Relaxed crystal structures

VP (P63/mmc), relaxed in optB86b-vdW:
{"group": "P6_3/mmc", "cell": {"a": 3.126, "c": 6.249}, "sites": [["V", "2a", 0, 0, 0], ["P", "2c", "1/3", "2/3", 0.25]]}

Sr2AuP (R-3m), relaxed in r2SCAN+rVV10:
{"group": "R-3m", "cell": {"a": 4.504, "c": 21.025}, "sites": [["Sr", "6c", 0, 0, 0.2391], ["Au", "3a", 0, 0, 0], ["P", "3b", 0, 0, 0.5]]}

Ca2AuP (P21/m), relaxed in r2SCAN+rVV10:
{"group": "P2_1/m", "cell": {"a": 5.828, "b": 4.38, "c": 7.759, "beta": 109.83}, "sites": [["Ca", "2e", 0.2188, 0.25, 0.4307], ["Ca", "2e", 0.2311, 0.25, 0.9324], ["Au", "2e", 0.6763, 0.25, 0.7908], ["P", "2e", 0.6739, 0.25, 0.2945]]}

Ca2AuP (R-3m), relaxed in r2SCAN+rVV10:
{"group": "R-3m", "cell": {"a": 4.265, "c": 19.897}, "sites": [["Ca", "6c", 0, 0, 0.2374], ["Au", "3a", 0, 0, 0], ["P", "3b", 0, 0, 0.5]]}

NbV2P (Cmcm), relaxed in r2SCAN+rVV10:
{"group": "Cmcm", "cell": {"a": 3.293, "b": 9.209, "c": 7.333}, "sites": [["Nb", "4c", 0, 0.043, 0.25], ["V", "8f", 0, 0.3511, 0.0521], ["P", "4c", 0, 0.758, 0.25]]}
